Relaxed structures: P63/m Ca5P3O12F(0001) on R-3m Sr3P2O8(0001)

1 cell of Ca5P3O12F(0001) on 3 of Sr3P2O8(0001), with [2-1-10] along [10-10]; the film is strained by −0.3% and −0.3% in the plane and +0.4% along its normal. The learned potential PET-MAD placed the film on the substrate, for up to three pairs of terminations. DFT then relaxed up to 6 Å on each side of the interface, with the rest of the substrate held and the rest of the film rigid, and the same atoms of each slab alone.

The interface (30 Ca, 6 F, 144 O, 36 P and 27 Sr atoms), relaxed in r2SCAN+rVV10:
243
Lattice="0 9.2895 0 -8.0449 -4.6447 0 0 0 53.76" pbc="T T F"
Sr -5.362 -0.001 6.916
Sr -8.043 4.644 6.916
Sr -2.68 4.644 6.916
O -6.611 -2.363 7.287
O -2.692 0.104 7.278
O -6.789 2.265 7.29
O -3.929 2.281 7.287
O -1.425 2.265 7.29
O -5.374 4.748 7.278
O -0.011 4.748 7.278
O -4.107 6.91 7.29
O -1.247 6.926 7.287
P -2.682 1.547 7.822
P -5.364 6.192 7.822
P -0.001 6.192 7.822
Sr -8.043 -1.543 9.229
Sr -2.68 -1.542 9.229
O -5.365 -0.006 9.223
Sr -5.361 3.102 9.229
O -2.683 4.639 9.223
O -0.002 9.284 9.223
O -2.684 1.536 9.363
O -5.366 6.18 9.363
O -0.003 6.18 9.363
P -5.364 -0.001 10.756
P -0.001 -0.001 10.756
P -2.682 4.644 10.756
O -8.043 -3.187 11.263
O -6.628 -0.726 11.267
O -4.103 -0.731 11.267
O -1.265 -0.727 11.267
O -5.362 1.458 11.263
O -6.785 3.913 11.267
O -3.946 3.918 11.267
O -1.422 3.913 11.267
O -2.68 6.102 11.263
Sr -5.363 -3.096 11.79
Sr -2.682 1.548 11.79
Sr 0 6.193 11.79
Sr -2.682 -1.548 13.342
Sr -5.363 3.096 13.342
Sr 0 3.097 13.342
O -6.787 -3.918 13.882
O -5.363 -1.452 13.882
O -6.621 0.726 13.882
O -4.105 0.726 13.882
O -1.258 0.726 13.882
O -2.682 3.192 13.882
O -3.94 5.371 13.882
O -1.424 5.371 13.882
O 0 7.837 13.882
P -5.363 0 14.408
P 0 0 14.408
P -2.682 4.645 14.408
O -2.682 -1.548 15.776
O -5.363 3.096 15.776
O 0 3.097 15.776
Sr -5.363 -3.096 15.856
O -5.363 0 15.937
O 0 0 15.937
Sr -2.682 1.548 15.856
O -2.682 4.645 15.937
Sr 0 6.193 15.856
P -2.682 -1.548 17.305
P -5.363 3.096 17.305
P 0 3.097 17.305
O -6.787 -2.275 17.831
O -3.94 -2.274 17.831
O -2.682 -0.096 17.831
O -6.621 2.37 17.831
O -4.105 2.37 17.831
O -1.258 2.37 17.831
O -5.363 4.549 17.831
O 0 4.549 17.831
O -1.424 7.015 17.831
Sr -5.363 0 18.37
Sr 0 0 18.37
Sr -2.682 4.645 18.37
Sr -5.363 -3.096 19.923
Sr -2.682 1.548 19.923
Sr 0 6.193 19.923
O -8.036 -3.019 20.44
O -6.771 -0.832 20.434
O -3.942 -0.799 20.438
O -1.416 -0.801 20.441
O -5.381 1.634 20.439
O -6.645 3.821 20.433
O -4.12 3.821 20.46
O -1.25 3.815 20.463
O -2.682 6.303 20.467
P -8.03 -1.563 20.96
P -2.679 -1.524 20.963
P -5.387 3.092 20.957
Sr -5.374 -0.004 22.449
O -2.685 1.841 22.386
Sr -2.684 4.643 22.45
O -5.146 6.075 22.376
O -0.226 6.066 22.378
O -7.971 -1.595 22.489
O -2.68 -1.456 22.492
O -5.447 3.07 22.486
Sr -8.042 4.639 22.483
P -2.702 1.676 23.913
P -0.1 6.114 23.908
P -5.261 6.158 23.905
O -5.328 -1.663 24.37
O -6.84 0.79 24.37
O -3.95 0.887 24.361
O -1.444 0.925 24.392
O -6.524 5.424 24.395
O -0.096 7.575 24.402
O -2.761 3.061 24.603
O -1.27 5.343 24.565
O -4.009 5.531 24.566
Sr -7.835 -1.639 24.849
Sr -2.726 -1.29 24.848
Sr -5.565 2.935 24.837
Ca -2.72 4.69 26.297
O -5.354 3.946 27.044
O -1.909 7.203 27.025
O -0.501 2.418 27.129
O -3.301 2.928 28.034
O -0.887 4.77 27.977
O -3.813 6.024 28.104
O -3.633 -0.705 28.207
O -5.573 1.729 28.186
P -4.834 3.065 28.207
P -2.887 7.253 28.224
Ca -6.127 -3.508 28.31
O -6.709 -1.093 28.342
Ca -1.954 1.031 28.339
Ca -7.96 2.241 28.3
P -0.18 3.424 28.26
F -8.027 4.507 28.485
O -5.086 3.841 29.517
O -2.042 7.067 29.505
O -0.802 2.843 29.551
Ca -5.289 -0.001 29.802
Ca -2.662 4.572 29.91
O -2.713 0.733 30.444
O -7.336 1.822 30.437
O -6.016 -2.841 30.463
O -4.293 -1.396 31.596
O -7.008 -0.336 31.646
P -5.065 -2.73 31.666
P -7.766 1.005 31.673
O -4.732 1.538 31.662
P -3.191 1.514 31.684
Ca -0.047 2.219 31.693
O -2.613 2.933 31.691
Ca -6.014 3.516 31.671
O -4.091 5.373 31.691
O -1.241 5.434 31.676
Ca -1.933 8.004 31.674
F -0.001 9.214 31.712
O -5.967 -2.716 32.911
O -2.725 0.712 32.909
O -7.317 1.803 32.91
Ca -5.338 -0.068 33.395
Ca -2.655 4.578 33.391
O -0.676 2.707 33.875
O -5.267 3.799 33.876
O -2.025 7.225 33.875
Ca -6.083 -3.512 35.114
O -6.737 -0.974 35.115
O -3.85 -0.824 35.113
Ca -1.981 1.009 35.113
O -5.423 1.598 35.115
Ca -7.949 2.302 35.114
P -4.819 3.009 35.115
O -3.278 2.956 35.114
P -0.216 3.489 35.115
F -8.019 4.577 35.113
O -0.942 4.848 35.116
O -3.75 5.927 35.114
P -2.934 7.235 35.113
O -0.675 2.704 36.352
O -5.266 3.799 36.353
O -2.025 7.227 36.352
Ca -5.338 -0.068 36.833
Ca -2.657 4.578 36.838
O -5.97 -2.72 37.32
O -2.725 0.711 37.318
O -7.319 1.805 37.319
P -5.06 -2.725 38.558
O -4.245 -1.416 38.555
O -7.053 -0.34 38.555
P -7.778 1.021 38.557
P -3.175 1.501 38.556
O -4.716 1.551 38.557
Ca -0.045 2.207 38.558
O -2.574 2.913 38.556
Ca -6.01 3.5 38.558
F -8.017 4.577 38.559
O -4.14 5.336 38.557
O -1.257 5.485 38.557
Ca -1.907 8.021 38.556
O -5.967 -2.716 39.797
O -2.725 0.712 39.795
O -7.317 1.803 39.796
Ca -5.338 -0.068 40.281
Ca -2.655 4.578 40.277
O -0.676 2.707 40.762
O -5.267 3.799 40.763
O -2.025 7.225 40.761
Ca -6.088 -3.515 41.997
O -6.746 -0.95 41.985
O -3.864 -0.842 41.982
Ca -1.977 1.009 41.993
O -5.399 1.597 41.988
Ca -7.953 2.301 41.995
P -4.809 3.019 42.006
P -0.227 3.49 42.006
F -8.018 4.573 41.965
P -2.93 7.223 42.003
O -3.27 2.982 42.051
O -0.968 4.839 42.059
O -3.734 5.911 42.051
O -0.651 2.653 43.22
O -5.31 3.807 43.224
O -1.998 7.265 43.221
Ca -5.336 -0.068 43.627
Ca -2.66 4.581 43.964
O -6.073 -2.795 44.223
O -2.611 0.658 44.217
O -7.335 1.941 44.222
O -4.231 -1.486 45.286
O -7.122 -0.312 45.279
O -4.662 1.602 45.283
Ca -0.056 2.203 45.355
Ca -6.014 3.513 45.356
Ca -1.897 8.021 45.352
P -5.143 -2.736 45.459
P -7.75 1.101 45.455
P -3.122 1.439 45.452
O -2.399 2.78 45.545
F -8.018 4.58 45.6
O -4.344 5.258 45.556
O -1.227 5.701 45.551
O -6.015 -2.437 46.702
O -2.939 0.538 46.695
O -7.058 1.705 46.7
Ca -5.338 -0.063 46.845

The strained slab of P63/m Ca5P3O12F(0001) alone (30 Ca, 6 F, 72 O and 18 P atoms), relaxed in r2SCAN+rVV10:
126
Lattice="0 9.2895 0 -8.0449 -4.6447 0 0 0 33.6" pbc="T T F"
Ca -2.66 4.581 6.783
O -0.944 2.803 6.941
O -5.056 3.982 6.94
O -1.98 6.955 6.941
F -8.024 4.58 8.046
O -6.776 -1.189 8.088
O -3.651 -0.744 8.089
O -5.598 1.739 8.086
P -4.877 3.081 8.18
P -0.253 3.41 8.18
P -2.85 7.249 8.181
Ca -6.093 -3.505 8.279
Ca -1.987 1.005 8.278
Ca -7.945 2.307 8.279
O -0.883 4.824 8.349
O -3.338 2.92 8.35
O -3.76 5.997 8.35
O -0.675 2.58 9.418
O -5.387 3.861 9.416
O -1.92 7.298 9.418
Ca -5.342 -0.064 9.678
Ca -2.659 4.58 10.004
O -6.003 -2.748 10.413
O -2.688 0.705 10.411
O -7.334 1.847 10.412
P -5.068 -2.71 11.632
O -4.267 -1.395 11.586
O -7.03 -0.331 11.586
P -7.768 1.02 11.631
O -4.726 1.53 11.586
P -3.187 1.494 11.631
Ca -0.043 2.21 11.643
O -2.599 2.918 11.649
Ca -6.019 3.498 11.642
O -4.13 5.358 11.649
O -1.25 5.463 11.648
Ca -1.915 8.03 11.642
F -8.022 4.579 11.66
O -5.971 -2.714 12.876
O -2.729 0.714 12.874
O -7.321 1.805 12.875
Ca -5.342 -0.066 13.36
Ca -2.659 4.58 13.356
O -0.68 2.709 13.841
O -5.271 3.801 13.842
O -2.029 7.227 13.84
Ca -6.087 -3.51 15.08
O -6.741 -0.972 15.08
O -3.854 -0.822 15.078
Ca -1.985 1.011 15.078
O -5.427 1.6 15.081
Ca -7.953 2.304 15.079
P -4.822 3.011 15.08
O -3.282 2.958 15.079
P -0.22 3.491 15.08
F -8.023 4.58 15.078
O -0.946 4.851 15.082
O -3.753 5.929 15.08
P -2.938 7.237 15.079
O -0.679 2.706 16.318
O -5.27 3.801 16.318
O -2.029 7.229 16.317
Ca -5.342 -0.066 16.798
Ca -2.661 4.58 16.803
O -5.973 -2.718 17.285
O -2.729 0.713 17.284
O -7.322 1.808 17.285
P -5.064 -2.722 18.523
O -4.249 -1.414 18.52
O -7.056 -0.337 18.521
P -7.782 1.023 18.522
P -3.179 1.503 18.522
O -4.72 1.553 18.522
Ca -0.049 2.209 18.523
O -2.578 2.915 18.522
Ca -6.014 3.502 18.523
F -8.021 4.579 18.524
O -4.144 5.339 18.523
O -1.261 5.487 18.523
Ca -1.911 8.024 18.521
O -5.971 -2.714 19.763
O -2.729 0.714 19.76
O -7.321 1.805 19.761
Ca -5.342 -0.066 20.246
Ca -2.659 4.58 20.242
O -0.68 2.709 20.727
O -5.271 3.801 20.728
O -2.029 7.227 20.726
O -3.868 -0.84 21.947
F -8.022 4.576 21.93
Ca -6.092 -3.513 21.963
O -6.75 -0.947 21.951
Ca -1.981 1.011 21.959
O -5.403 1.599 21.953
Ca -7.957 2.303 21.961
P -4.813 3.022 21.971
O -3.274 2.984 22.017
P -0.231 3.492 21.971
O -0.972 4.841 22.025
O -3.738 5.913 22.016
P -2.934 7.225 21.969
O -0.655 2.655 23.186
O -5.314 3.81 23.19
O -2.002 7.267 23.186
Ca -5.34 -0.066 23.593
Ca -2.664 4.583 23.93
O -6.077 -2.792 24.189
O -2.614 0.66 24.182
O -7.339 1.943 24.188
O -7.126 -0.31 25.244
O -4.665 1.604 25.248
O -4.235 -1.484 25.251
Ca -0.059 2.205 25.32
Ca -6.018 3.515 25.321
Ca -1.901 8.023 25.317
P -5.147 -2.733 25.425
P -7.754 1.103 25.421
P -3.126 1.441 25.417
O -2.403 2.782 25.511
O -4.348 5.26 25.522
O -1.231 5.703 25.516
F -8.022 4.582 25.565
O -6.019 -2.435 26.667
O -2.943 0.54 26.66
O -7.062 1.708 26.665
Ca -5.342 -0.061 26.81
